Relaxed structures: P4/mmm MnPt(001) on Pm-3m BaZrO3(100)

1 cell of MnPt(001) on 1 of BaZrO3(100), with [1-10] along [010]; the film is strained by +5.0% and +5.0% in the plane and −5.5% along its normal. The learned potential PET-MAD placed the film on the substrate, for up to three pairs of terminations. DFT then relaxed up to 6 Å on each side of the interface, with the rest of the substrate held and the rest of the film rigid, and the same atoms of each slab alone.

The interface (5 Ba, 8 Mn, 15 O, 8 Pt and 5 Zr atoms), relaxed in r2SCAN+rVV10:
41
Lattice="4.1947 0 0 0 4.1947 0 0 0 46.08" pbc="T T F"
O 2.089 2.092 6.601
Ba 0.007 0.002 6.751
Zr 2.098 2.097 8.642
O 4.193 2.091 8.668
O 2.095 4.192 8.668
O 2.097 2.096 10.793
Ba 0 4.194 10.816
O 2.097 0 12.882
O 0 2.097 12.882
Zr 2.097 2.097 12.882
Ba 0 0 14.98
O 2.097 2.097 14.98
O 2.097 0 17.077
O 0 2.097 17.077
Zr 2.097 2.097 17.077
Ba 0 0 19.174
O 2.097 2.097 19.174
Zr 2.097 2.097 21.267
O 4.194 2.096 21.275
O 2.096 4.194 21.274
Ba 0.001 0 23.378
O 2.095 2.098 23.365
Zr 2.097 2.095 25.433
O 4.193 2.094 25.444
O 2.097 4.194 25.436
Mn 0.004 2.107 27.503
Mn 2.085 4.185 27.498
Pt 2.1 2.09 29.049
Pt 4.187 0.005 29.161
Mn 0.001 2.099 30.869
Mn 2.091 4.189 30.869
Pt 2.095 2.096 32.572
Pt 4.192 4.193 32.572
Mn 4.192 2.096 34.297
Mn 2.095 4.193 34.297
Pt 2.095 2.096 36.022
Pt 4.192 4.193 36.022
Mn 4.192 2.096 37.746
Mn 2.095 4.193 37.746
Pt 2.095 2.096 39.471
Pt 4.192 4.193 39.471

The strained slab of P4/mmm MnPt(001) alone (8 Mn and 8 Pt atoms), relaxed in r2SCAN+rVV10:
16
Lattice="4.1947 0 0 0 4.1947 0 0 0 25.6" pbc="T T F"
Mn 4.188 2.095 6.782
Mn 2.09 4.193 6.782
Pt 2.09 2.095 8.447
Pt 4.188 4.193 8.447
Mn 4.188 2.096 10.216
Mn 2.09 4.193 10.216
Pt 2.09 2.096 11.938
Pt 4.188 4.193 11.938
Mn 4.188 2.096 13.662
Mn 2.09 4.193 13.662
Pt 2.09 2.096 15.387
Pt 4.188 4.193 15.387
Mn 4.188 2.096 17.111
Mn 2.09 4.193 17.111
Pt 2.09 2.096 18.836
Pt 4.188 4.193 18.836
